Relaxed surfaces of SiGe (R-3m)

Miller indices refer to the conventional cell with roughly a = 3.9 Å, c = 19.2 Å. A slab's termination, or an adsorbate's site, needn't be the most stable one. Unless it was free, the lattice is the bulk crystal's, which may come from another functional.

A (0001) slab (4 Ge and 4 Si atoms), relaxed in r2SCAN:
8
Lattice="3.9236 0 0 -1.9618 3.3979 0 0 0 24.2465" pbc="T T F"
Ge 0 0 7.033
Si 1.962 1.133 7.723
Si 1.962 1.133 10.098
Ge 0 2.265 10.886
Ge 0 2.265 13.361
Si 0 0 14.149
Si 0 0 16.523
Ge 1.962 1.133 17.213

A (10-14) slab (12 Ge and 12 Si atoms), relaxed in r2SCAN:
24
Lattice="3.9236 0 0 0 7.8432 0 0 0 29.1851" pbc="T T F"
Ge 0 2.467 6.823
Si 0 0.227 7.597
Si 1.962 2.788 8.278
Ge 1.962 6.94 8.323
Ge 1.962 4.81 9.624
Si 1.962 1.061 9.858
Si 0 4.862 11.048
Ge 0 0.998 11.213
Si 0 2.996 12.521
Ge 0 6.78 12.509
Ge 1.962 2.996 13.916
Si 1.962 6.805 13.882
Ge 1.962 0.921 15.269
Si 1.962 4.955 15.303
Si 0 0.921 16.664
Ge 0 4.981 16.676
Ge 0 2.919 17.972
Si 0 6.899 18.137
Si 1.962 2.857 19.328
Ge 1.962 6.951 19.561
Si 1.962 1.129 20.907
Ge 1.962 4.821 20.862
Si 0 3.691 21.588
Ge 0 1.45 22.362

A (11-26) slab (28 Ge and 28 Si atoms), relaxed in r2SCAN:
56
Lattice="7.8432 0 0 3.9176 13.0124 0 0 0 24.3812" pbc="T T F"
Ge 5.589 0.216 6.903
Ge 3.626 6.722 6.903
Ge 0.933 2.884 7.002
Ge 6.813 9.391 7.002
Si 7.884 0.765 7.539
Si 5.922 7.271 7.539
Si 4.991 2.296 7.813
Si 3.029 8.802 7.813
Si 6.906 3.328 8.541
Si 4.944 9.834 8.541
Ge 2.898 3.178 8.556
Ge 8.779 9.684 8.556
Si 3.062 5.569 8.995
Ge 6.849 5.675 9.048
Si 8.943 12.075 8.995
Ge 4.886 12.181 9.048
Ge 8.927 6.221 10.24
Ge 6.965 12.728 10.24
Si 4.877 6.197 10.354
Si 10.758 12.704 10.354
Si 2.984 2.068 10.698
Ge 6.779 2.087 10.678
Ge 4.816 8.593 10.678
Si 8.865 8.574 10.698
Ge 0.996 2.655 11.897
Ge 6.876 9.161 11.897
Si 4.854 2.679 11.994
Si 2.891 9.185 11.994
Si 8.88 5.012 12.344
Si 6.918 11.518 12.344
Ge 4.895 5.036 12.441
Ge 10.775 11.542 12.441
Si 2.906 5.623 13.639
Si 8.787 12.129 13.639
Ge 6.955 5.604 13.66
Ge 4.992 12.11 13.66
Si 1.014 1.493 13.984
Si 6.894 8 13.984
Ge 4.806 1.469 14.097
Ge 2.844 7.976 14.097
Ge 6.885 2.016 15.289
Si 2.828 2.122 15.343
Ge 4.922 8.522 15.289
Si 8.709 8.628 15.343
Si 6.828 4.363 15.797
Ge 2.993 4.513 15.782
Si 4.865 10.869 15.797
Ge 8.873 11.019 15.782
Si 8.743 5.395 16.525
Si 6.78 11.901 16.525
Si 7.812 0.42 16.799
Si 5.85 6.926 16.799
Ge 4.958 4.806 17.336
Ge 10.838 11.313 17.336
Ge 2.265 0.968 17.435
Ge 8.145 7.475 17.435

A (01-12) slab (10 Ge and 10 Si atoms), relaxed in r2SCAN:
20
Lattice="3.9236 0 0 0 6.7913 0 0 0 27.5332" pbc="T T F"
Ge 0 2.173 6.463
Si 1.962 1.079 7.202
Ge 0 4.253 7.851
Si 1.962 5.661 7.882
Si 0 3.48 10.128
Ge 1.962 6.635 10.188
Ge 1.962 2.279 10.818
Si 0 5.589 11.11
Si 1.962 2.305 13.271
Ge 0 5.608 13.472
Ge 0 1.174 14.061
Si 1.962 4.477 14.262
Si 0 1.193 16.423
Ge 1.962 4.503 16.715
Ge 1.962 0.147 17.345
Si 0 3.302 17.405
Si 1.962 1.121 19.651
Ge 0 2.529 19.682
Si 1.962 5.703 20.332
Ge 0 4.609 21.07

A (02-21) slab (14 Ge and 14 Si atoms), relaxed in r2SCAN:
28
Lattice="3.9236 0 0 -1.9618 12.8547 0 0 0 25.5299" pbc="T T F"
Ge 0 9.636 7.199
Si 1.962 8.276 7.75
Ge 0 1.916 8.223
Si 1.962 5.995 8.167
Ge 0 4.604 8.571
Si 1.962 0.838 9.231
Si 0 11.219 9.197
Ge 1.962 8.007 10.224
Ge 1.962 10.517 10.441
Si 0 4.854 10.978
Si 0 7.176 11.31
Ge 1.962 1.404 11.628
Ge 1.962 3.851 11.909
Si 0 0.566 12.747
Si 1.962 11.091 12.782
Ge 0 7.806 13.621
Ge 0 10.253 13.902
Si 1.961 4.481 14.219
Si 1.962 6.803 14.551
Ge 0 1.14 15.089
Ge 0 3.65 15.306
Si 1.962 0.438 16.332
Si 0 10.819 16.299
Ge 1.962 7.053 16.959
Ge 1.962 9.741 17.307
Si 0 5.662 17.363
Si 0 3.381 17.78
Ge 1.962 2.021 18.33

A (10-17) slab (28 Ge and 28 Si atoms), relaxed in r2SCAN with the first 24 atoms held:
56
Lattice="7.8472 0 0 -1.9618 10.1907 0 0 0 28.0405" pbc="T T F"
Si 1.962 6.425 11.219
Si 5.885 6.425 11.219
Si 1.962 0.354 11.527
Si 5.885 0.354 11.527
Ge 1.962 2.618 12.329
Ge 5.885 2.618 12.329
Ge 0 6.806 12.552
Ge 3.924 6.806 12.552
Si 0 9.069 13.354
Si 3.924 9.069 13.354
Si 0 2.998 13.661
Si 3.924 2.998 13.661
Ge 0 5.261 14.464
Ge 3.924 5.261 14.464
Ge 1.962 9.449 14.686
Ge 5.885 9.449 14.686
Si 0 1.522 15.489
Si 3.924 1.522 15.489
Si 1.962 5.641 15.796
Si 5.885 5.641 15.796
Ge 1.962 7.905 16.599
Ge 5.885 7.905 16.599
Ge 1.962 1.902 16.821
Ge 5.885 1.902 16.821
Si 5.922 0.244 6.868
Si -0.772 5.611 7.431
Si 1.962 0.257 7.628
Si 4.824 5.714 7.785
Ge 3.963 7.992 7.986
Ge 4.063 1.331 8.125
Ge -0.107 1.379 8.139
Ge -0.036 7.886 8.134
Si -0.048 3.821 8.9
Si 3.977 3.758 8.923
Si 2.006 7.906 9.403
Si 5.848 7.996 9.495
Ge 1.952 10.153 10.227
Ge 0.002 0.042 10.265
Ge 1.963 4.151 10.284
Ge 5.896 4.124 10.388
Si 1.936 4.206 17.661
Si 5.897 4.182 17.726
Si 0.01 8.191 17.883
Si 3.926 8.274 17.907
Ge 1.947 0.254 18.619
Ge 5.864 0.34 18.712
Ge 3.887 4.55 19.089
Ge 0.029 4.457 19.158
Si 0.108 6.921 19.882
Si 3.77 6.98 19.883
Si 0.025 0.422 20.029
Si 3.891 0.245 20.09
Ge 2.977 2.48 20.389
Ge 5.88 8.058 20.426
Ge 0.564 2.706 21.11
Ge 1.913 8.018 21.223
